Relaxed structures: Pm-3m YZn(110) on Pnma SrCaSn(100)

6 cells of YZn(110) on 2 of SrCaSn(100), with [1-10] along [001]; the film is strained by −3.5% and −4.4% in the plane and +2.8% along its normal. The learned potential PET-MAD placed the film on the substrate, for up to three pairs of terminations. DFT then relaxed up to 6 Å on each side of the interface, with the rest of the substrate held and the rest of the film rigid, and the same atoms of each slab alone.

The interface (24 Ca, 24 Sn, 24 Sr, 30 Y and 30 Zn atoms), relaxed in r2SCAN+rVV10:
132
Lattice="0 9.6068 0 -10.2823 0 0 0 0 50.4" pbc="T T F"
Sr -8.998 7.885 6.862
Sr -3.857 7.885 6.862
Ca -9.001 3.959 7.496
Ca -3.86 3.959 7.496
Sn -6.426 5.95 8.116
Sn -1.285 5.95 8.116
Sn -8.998 1.097 8.707
Sn -3.856 1.097 8.707
Ca -6.425 9.056 9.352
Ca -1.284 9.056 9.352
Sr -6.425 3.086 10.322
Sr -1.284 3.086 10.322
Sr -8.994 6.578 10.751
Sr -3.853 6.578 10.751
Ca -8.998 0.694 11.862
Ca -3.857 0.694 11.862
Sn -6.426 8.554 12.562
Sn -1.285 8.554 12.562
Sn -8.997 3.751 12.796
Sn -3.856 3.751 12.796
Ca -6.426 5.484 13.529
Ca -1.285 5.484 13.529
Sr -6.426 1.752 14.602
Sr -1.285 1.752 14.602
Sr -8.997 7.855 14.965
Sr -3.856 7.855 14.965
Ca -8.997 4.123 16.038
Ca -3.856 4.123 16.038
Sn -6.426 5.856 16.771
Sn -1.285 5.856 16.771
Sn -8.997 1.053 17.005
Sn -3.856 1.053 17.005
Ca -6.426 8.927 17.737
Ca -1.285 8.927 17.737
Sr -6.426 3.052 18.81
Sr -1.285 3.052 18.81
Sr -8.997 6.555 19.174
Sr -3.856 6.555 19.174
Ca -8.997 0.68 20.247
Ca -3.856 0.68 20.247
Sn -6.426 8.554 20.98
Sn -1.285 8.554 20.98
Sn -8.997 3.751 21.213
Sn -3.856 3.751 21.213
Ca -6.426 5.484 21.946
Ca -1.285 5.484 21.946
Sr -6.426 1.752 23.019
Sr -1.285 1.752 23.019
Sr -8.997 7.855 23.382
Sr -3.856 7.855 23.382
Ca -8.997 4.123 24.455
Ca -3.856 4.123 24.455
Sn -6.426 5.856 25.188
Sn -1.285 5.856 25.188
Sn -8.997 1.053 25.422
Sn -3.856 1.053 25.422
Ca -6.424 8.909 26.173
Ca -1.291 8.9 26.181
Sr -1.315 3.073 27.138
Sr -6.393 3.09 27.17
Sr -8.98 6.494 27.628
Sr -3.877 6.477 27.685
Ca -8.986 0.627 28.55
Ca -3.872 0.5 28.744
Sn -6.525 8.471 29.421
Sn -1.202 8.48 29.42
Sn -8.991 3.7 29.519
Sn -3.857 3.719 29.696
Ca -1.232 5.54 30.464
Ca -6.46 5.56 30.577
Sr -1.293 1.868 30.73
Sr -6.41 1.876 30.793
Y -9.204 8.385 32.157
Y -2.329 8.461 32.579
Y -5.809 8.503 32.652
Y -9.178 3.72 32.955
Zn -4.048 1.17 33.311
Y -2.463 3.766 33.335
Zn -7.538 6.202 33.436
Zn -0.601 6.173 33.418
Zn -7.707 1.119 33.487
Zn -0.474 1.123 33.533
Zn -4.104 6.246 33.462
Y -5.768 3.746 33.565
Zn -7.676 8.505 35.022
Zn -0.517 8.508 35.023
Zn -4.042 8.51 35.097
Zn -0.594 3.701 35.696
Y -5.792 1.188 35.795
Y -2.364 1.217 35.799
Zn -7.601 3.709 35.822
Zn -4.047 3.736 35.93
Y -9.221 6.159 35.86
Y -2.35 6.214 35.858
Y -5.807 6.25 35.891
Y -9.214 1.23 35.959
Zn -7.508 1.306 38.388
Zn -4.08 1.306 38.388
Zn -0.653 1.306 38.388
Y -9.222 3.708 38.388
Y -5.794 3.708 38.388
Y -2.367 3.708 38.388
Zn -7.508 6.11 38.388
Zn -4.08 6.11 38.388
Zn -0.653 6.11 38.388
Y -9.222 8.511 38.388
Y -5.794 8.511 38.388
Y -2.367 8.511 38.388
Y -9.222 1.304 40.905
Y -5.795 1.304 40.905
Y -2.367 1.304 40.905
Y -9.222 6.107 40.905
Y -5.795 6.107 40.905
Y -2.367 6.107 40.905
Zn -7.505 3.706 41.103
Zn -4.078 3.706 41.103
Zn -0.65 3.706 41.103
Zn -7.505 8.51 41.103
Zn -4.078 8.51 41.103
Zn -0.65 8.51 41.103
Zn -7.51 1.302 43.352
Zn -4.082 1.302 43.352
Zn -0.655 1.302 43.352
Zn -7.51 6.105 43.352
Zn -4.082 6.105 43.352
Zn -0.655 6.105 43.352
Y -9.222 3.705 43.616
Y -5.794 3.705 43.616
Y -2.367 3.705 43.616
Y -9.222 8.508 43.616
Y -5.794 8.508 43.616
Y -2.367 8.508 43.616

The strained slab of Pm-3m YZn(110) alone (30 Y and 30 Zn atoms), relaxed in r2SCAN+rVV10:
60
Lattice="0 9.6068 0 -10.2823 0 0 0 0 24" pbc="T T F"
Y -9.226 3.695 6.776
Y -5.8 3.691 6.771
Y -2.374 3.688 6.771
Y -9.228 8.493 6.776
Y -5.799 8.497 6.772
Y -2.373 8.499 6.773
Zn -7.517 1.289 7.04
Zn -4.087 1.289 7.041
Zn -0.656 1.29 7.042
Zn -7.508 6.093 7.038
Zn -4.086 6.093 7.035
Zn -0.668 6.091 7.035
Zn -7.51 3.694 9.286
Zn -4.083 3.693 9.283
Zn -0.657 3.693 9.283
Zn -7.509 8.497 9.285
Zn -4.083 8.497 9.283
Zn -0.657 8.498 9.286
Y -9.224 1.29 9.489
Y -5.798 1.29 9.487
Y -2.37 1.291 9.489
Y -9.226 6.094 9.483
Y -5.798 6.094 9.487
Y -2.372 6.094 9.486
Zn -7.513 1.293 12.001
Zn -4.085 1.293 12.001
Zn -0.658 1.293 12.001
Y -9.226 3.694 12.001
Y -5.799 3.694 12.001
Y -2.371 3.694 12.001
Zn -7.513 6.096 12.001
Zn -4.085 6.096 12.001
Zn -0.658 6.096 12.001
Y -9.226 8.498 12.001
Y -5.799 8.498 12.001
Y -2.371 8.498 12.001
Y -9.226 1.29 14.518
Y -5.799 1.29 14.518
Y -2.372 1.29 14.518
Y -9.226 6.093 14.518
Y -5.799 6.093 14.518
Y -2.372 6.093 14.518
Zn -7.51 3.693 14.716
Zn -4.082 3.693 14.716
Zn -0.655 3.693 14.716
Zn -7.51 8.496 14.716
Zn -4.082 8.496 14.716
Zn -0.655 8.496 14.716
Zn -7.514 1.288 16.965
Zn -4.087 1.288 16.965
Zn -0.659 1.288 16.965
Zn -7.514 6.091 16.965
Zn -4.087 6.091 16.965
Zn -0.659 6.091 16.965
Y -9.226 3.691 17.229
Y -5.799 3.691 17.229
Y -2.372 3.691 17.229
Y -9.226 8.495 17.229
Y -5.799 8.495 17.229
Y -2.372 8.495 17.229
